Relaxed surfaces of PaVO5 (Pma2)

Miller indices refer to the conventional cell with roughly a = 7.3 Å, b = 6.2 Å, c = 4.2 Å. A slab's termination, or an adsorbate's site, needn't be the most stable one. Unless it was free, the lattice is the bulk crystal's, which may come from another functional.

A (210) slab (80 O, 16 Pa and 16 V atoms), relaxed in r2SCAN:
112
Lattice="8.3704 0 0 0 14.3556 0 0 0 27.6386" pbc="T T F"
O 4.015 13.047 7.813
O 8.254 13.141 7.758
O 8.348 10.259 7.961
O 3.242 4.932 8.095
O 4.1 10.192 8.056
O 0.069 3.136 8.439
O 4.255 2.588 8.483
O 6.081 4.591 8.673
O 2.02 0.676 8.842
O 6.316 0.667 8.81
V 7.942 11.778 8.846
Pa 8.356 0.629 8.891
V 3.675 11.695 8.936
Pa 4.171 0.481 8.951
V 4.317 4.229 9.023
O 2.085 11.69 9.024
O 6.354 11.74 8.967
O 6.379 8.392 9.095
V 7.713 4.419 9.224
O 2.129 8.341 9.166
Pa 0.075 8.556 9.219
O 0.012 6.024 9.424
Pa 4.264 8.522 9.368
O 4.376 6.419 9.888
O 8.325 13.163 10.231
O 4.1 13.097 10.298
O 8.243 10.41 10.447
O 4.011 10.449 10.511
O 3.971 3.981 10.81
O 7.79 3.968 10.891
O 8.195 1.328 11.043
O 4.046 1.275 11.06
O 8.286 8.113 11.435
O 3.996 8.212 11.638
O 1.949 5.932 11.974
Pa 4.097 6.002 11.978
Pa 8.277 5.965 12.077
O 6.238 6.058 12.113
O 6.247 9.824 12.114
V 7.83 9.858 12.126
O 2.039 2.695 12.209
O 2.004 9.939 12.24
V 3.589 9.943 12.204
V 3.619 2.639 12.264
V 7.72 2.567 12.349
Pa 8.315 13.698 12.336
O 6.135 2.553 12.391
O 2.036 13.723 12.388
Pa 4.127 13.748 12.429
O 6.219 13.727 12.379
O 8.214 11.507 12.867
O 4.074 11.567 12.939
O 4.065 4.11 13.343
O 8.202 4.031 13.375
O 8.173 1.332 13.575
O 3.93 1.426 13.612
O 8.116 9.212 13.973
O 3.987 9.307 14.01
O 8.251 6.528 14.242
O 4.017 6.607 14.21
O 8.259 13.427 14.646
O 4.029 13.487 14.717
O 1.95 8.086 15.194
V 3.535 8.072 15.236
Pa 8.312 11.245 15.156
O 2.034 11.267 15.206
Pa 4.13 11.296 15.249
O 6.221 11.271 15.197
O 6.189 0.7 15.345
V 7.805 7.999 15.321
V 7.774 0.695 15.381
O 6.224 7.943 15.376
O 2.062 0.814 15.47
V 3.645 0.781 15.459
O 2.053 4.58 15.472
Pa 4.092 4.673 15.507
Pa 8.282 4.637 15.607
O 6.134 4.707 15.611
O 8.181 2.426 15.947
O 4.101 2.525 16.15
O 4.01 9.311 16.542
O 8.232 9.363 16.525
O 3.605 6.67 16.693
O 8.157 6.658 16.774
O 4.058 0.228 17.138
O 8.196 0.189 17.074
O 8.286 11.897 17.287
O 4.14 11.831 17.354
O 0.191 4.22 17.696
Pa 0.079 2.117 18.217
O 4.197 4.614 18.161
Pa 4.261 2.083 18.365
O 6.314 2.297 18.418
V 3.528 6.219 18.361
O 2.194 2.247 18.49
V 0.132 6.409 18.562
Pa 8.356 10.157 18.633
O 2.169 13.254 18.618
O 6.27 13.304 18.561
V 7.86 13.299 18.649
Pa 4.171 10.009 18.694
O 6.205 9.963 18.743
V 3.757 13.216 18.739
O 2.131 9.971 18.775
O 1.896 6.048 18.912
O 4.254 7.502 19.146
O 0.069 8.051 19.102
O 8.285 0.446 19.529
O 7.427 5.706 19.49
O 4.162 0.379 19.624
O 4.069 11.852 19.826
O 8.2 11.947 19.772

A (100) slab (40 O, 8 Pa and 8 V atoms), relaxed in r2SCAN:
56
Lattice="4.1852 0 0 0 12.3674 0 0 0 30.078" pbc="T T F"
O 0.027 7.663 7.638
O 2.172 9.412 7.659
V 3.726 9.363 8.015
O 0.028 11.084 8.073
O 2.104 6.474 9.448
O 2.066 0.31 9.493
O 4.026 2.515 9.473
Pa 0.014 6.657 9.539
Pa 4.159 0.288 9.565
O 3.882 8.906 9.717
O 4.143 4.918 10.957
V 3.719 3.069 11.102
O 2.131 3.102 11.201
O 4.02 11.046 11.15
O 4.114 1.269 11.625
O 2.004 9.25 11.6
V 3.589 9.29 11.614
O 4.084 7.463 11.673
O 4.031 3.524 13.143
Pa 4.156 5.806 13.184
O 2.061 5.85 13.174
O 2.067 12.043 13.222
Pa 4.161 12.048 13.225
O 4.011 9.679 13.293
O 4.11 1.289 14.723
O 4.073 7.482 14.789
O 2.081 3.083 14.907
V 3.665 3.114 14.863
O 2.081 9.285 15.172
V 3.665 9.254 15.215
O 4.073 4.886 15.289
O 4.11 11.079 15.355
O 4.011 2.689 16.785
O 2.067 0.324 16.856
Pa 4.161 0.319 16.853
O 2.061 6.517 16.904
Pa 4.156 6.561 16.895
O 4.031 8.843 16.935
O 4.084 4.904 18.405
O 2.004 3.118 18.478
V 3.589 3.077 18.464
O 4.114 11.098 18.453
O 4.02 1.321 18.928
O 2.131 9.266 18.878
V 3.719 9.298 18.976
O 4.143 7.449 19.121
O 3.882 3.461 20.361
Pa 0.014 5.711 20.539
Pa 4.159 12.08 20.513
O 2.104 5.893 20.63
O 4.026 9.852 20.605
O 2.066 12.058 20.585
O 0.028 1.284 22.005
V 3.726 3.004 22.064
O 2.172 2.956 22.419
O 0.027 4.704 22.44

A (120) slab (80 O, 16 Pa and 16 V atoms), relaxed in r2SCAN with the first 44 atoms held:
112
Lattice="8.3704 0 0 0 15.8353 0 0 0 27.1016" pbc="T T F"
O 2.077 14.292 11.511
Pa 4.171 14.3 11.528
O 6.262 14.292 11.511
Pa 8.357 14.3 11.528
O 4.104 0.776 11.562
O 8.289 0.776 11.562
O 2.089 4.563 11.905
V 3.67 4.563 11.905
O 6.275 4.563 11.905
V 7.856 4.563 11.905
O 4.104 8.349 12.248
O 8.289 8.349 12.248
O 2.077 10.668 12.299
Pa 4.171 10.661 12.282
O 6.262 10.668 12.299
Pa 8.357 10.661 12.282
O 4.029 3.047 12.998
O 8.214 3.047 12.998
O 4.104 12.717 13.214
O 8.289 12.717 13.214
O 2.089 1.207 13.328
V 3.67 1.207 13.328
O 6.275 1.207 13.328
V 7.856 1.207 13.328
O 4.104 5.533 13.443
O 8.289 5.533 13.443
O 4.029 15.203 13.659
O 8.214 15.203 13.659
O 2.077 7.582 14.358
Pa 4.171 7.589 14.375
O 6.262 7.582 14.358
Pa 8.357 7.589 14.375
O 4.104 9.901 14.409
O 8.289 9.901 14.409
O 2.089 13.688 14.752
V 3.67 13.688 14.752
O 6.275 13.688 14.752
V 7.856 13.688 14.752
O 4.104 1.638 15.095
O 8.289 1.638 15.095
O 2.077 3.958 15.146
Pa 4.171 3.95 15.129
O 6.262 3.958 15.146
Pa 8.357 3.95 15.129
O 0.042 3.05 7.91
O 4.225 3.076 7.925
O 3.394 11.259 7.99
O 2.135 5.084 8.458
O 6.334 5.082 8.472
O 6.3 11.211 8.493
Pa 0.057 4.958 8.678
Pa 4.24 4.979 8.704
O 4.101 7.266 8.706
O 8.273 7.263 8.721
V 4.516 11.095 9.103
V 7.898 11.109 9.066
O 2.065 1.422 9.332
O 6.263 1.419 9.322
Pa 4.162 1.427 9.446
Pa 8.346 1.423 9.445
O 4.187 15.119 9.538
O 8.368 15.08 9.545
O 8.212 9.693 9.848
O 4.308 9.66 10.002
V 3.734 7.738 10.333
O 8.217 12.18 10.309
O 4.107 3.533 10.419
O 8.281 3.527 10.41
V 7.916 7.663 10.368
O 6.326 7.768 10.433
O 2.146 7.939 10.365
O 4.265 12.172 10.441
O 4.056 6.013 10.806
O 8.322 5.984 10.809
O 4.101 12.196 15.804
O 8.226 12.193 15.827
O 8.323 5.995 16.091
O 3.986 6.025 16.16
O 2.08 10.442 16.181
O 4.1 14.668 16.244
O 8.299 14.684 16.24
O 6.412 10.211 16.336
V 7.999 10.296 16.345
V 3.668 10.441 16.261
O 0.147 8.457 16.495
O 4.058 8.56 16.542
O 7.845 3.143 17.147
O 4.318 3.275 17.245
O 2.057 0.977 17.293
Pa 4.16 0.809 17.382
O 6.267 0.781 17.353
Pa 8.349 0.816 17.394
V 3.692 7.146 17.54
V 0.351 6.938 17.696
O 0.005 10.889 17.948
O 4.051 10.898 17.903
Pa 0.067 13.089 17.896
Pa 4.254 13.088 17.929
O 2.047 7.297 18.148
O 6.345 13.016 18.113
O 2.149 13.053 18.062
O 0.524 5.164 18.544
O 4.742 6.959 18.694
O 7.662 7.453 18.725
O 0.066 15.029 18.749
V 7.953 3.764 18.772
O 4.201 14.97 18.752
V 4.616 3.521 19.001
O 6.321 4.057 19.328
O 4.336 1.88 19.356
O 0.243 2.367 19.372
O 3.508 4.444 19.654
